Relaxed crystal structures

LiAl3GeSb2 (P3m1), relaxed in r2SCAN:
{"group": "P3m1", "cell": {"a": 4.306, "c": 10.631}, "sites": [["Ge", "1a", 0, 0, 0], ["Al", "1a", 0, 0, 0.2413], ["Sb", "1b", "1/3", "2/3", 0.3388], ["Al", "1b", "1/3", "2/3", 0.5906], ["Sb", "1c", "2/3", "1/3", 0.6754], ["Al", "1c", "2/3", "1/3", 0.9281], ["Li", "1b", "1/3", "2/3", 0.0754]]}

LiAl3SiSb2 (P3m1), relaxed in r2SCAN:
{"group": "P3m1", "cell": {"a": 4.294, "c": 10.587}, "sites": [["Si", "1a", 0, 0, 0], ["Al", "1a", 0, 0, 0.2389], ["Sb", "1b", "1/3", "2/3", 0.3377], ["Al", "1b", "1/3", "2/3", 0.5904], ["Sb", "1c", "2/3", "1/3", 0.6763], ["Al", "1c", "2/3", "1/3", 0.9301], ["Li", "1b", "1/3", "2/3", 0.0745]]}

LiAl3GeSb2 (Imm2), relaxed in r2SCAN:
{"group": "Imm2", "cell": {"a": 4.282, "b": 13.053, "c": 6.105}, "sites": [["Ge", "2a", 0, 0, 0], ["Sb", "4d", 0, 0.3317, 0.9856], ["Al", "2b", 0, 0.5, 0.7243], ["Al", "4d", 0, 0.1569, 0.7541], ["Li", "2b", 0, 0.5, 0.2582]]}

LiAl3SiAs2 (P3m1), relaxed in r2SCAN:
{"group": "P3m1", "cell": {"a": 4.086, "c": 9.93}, "sites": [["Si", "1a", 0, 0, 0], ["Al", "1a", 0, 0, 0.2551], ["As", "1b", "1/3", "2/3", 0.3433], ["Al", "1b", "1/3", "2/3", 0.5923], ["As", "1c", "2/3", "1/3", 0.6686], ["Al", "1c", "2/3", "1/3", 0.9185], ["Li", "1b", "1/3", "2/3", 0.0826]]}

LiAl3SnSb2 (Imm2), relaxed in HSEsol:
{"group": "Imm2", "cell": {"a": 4.411, "b": 13.167, "c": 6.188}, "sites": [["Sn", "2a", 0, 0, 0], ["Sb", "4d", 0, 0.3298, -0.0198], ["Al", "2b", 0, 0.5, 0.737], ["Al", "4d", 0, 0.1634, 0.7335], ["Li", "2b", 0, 0.5, 0.2444]]}

LiAl3GeSb2 (Imm2), relaxed in HSEsol:
{"group": "Imm2", "cell": {"a": 4.249, "b": 4.302, "c": 18.353}, "sites": [["Ge", "2a", 0, 0, 0], ["Sb", "2a", 0, 0, 0.34], ["Sb", "2a", 0, 0, 0.6703], ["Al", "2b", 0, 0.5, 0.0752], ["Al", "2b", 0, 0.5, 0.4251], ["Al", "2b", 0, 0.5, 0.7566], ["Li", "2b", 0, 0.5, 0.5784]]}

Al3SiBC2 (R3m), relaxed in HSEsol:
{"group": "R3m", "cell": {"a": 3.348, "c": 24.621}, "sites": [["B", "3a", 0, 0, 0], ["Si", "3a", 0, 0, 0.1418], ["C", "3a", 0, 0, 0.2186], ["Al", "3a", 0, 0, 0.3016], ["Al", "3a", 0, 0, 0.7068], ["C", "3a", 0, 0, 0.7889], ["Al", "3a", 0, 0, 0.892]]}

LiAl3SnSb2 (Imm2), relaxed in r2SCAN:
{"group": "Imm2", "cell": {"a": 4.441, "b": 13.261, "c": 6.255}, "sites": [["Sn", "2a", 0, 0, 0], ["Sb", "4d", 0, 0.33, 0.9808], ["Al", "2b", 0, 0.5, 0.7369], ["Al", "4d", 0, 0.1635, 0.7344], ["Li", "2b", 0, 0.5, 0.2447]]}
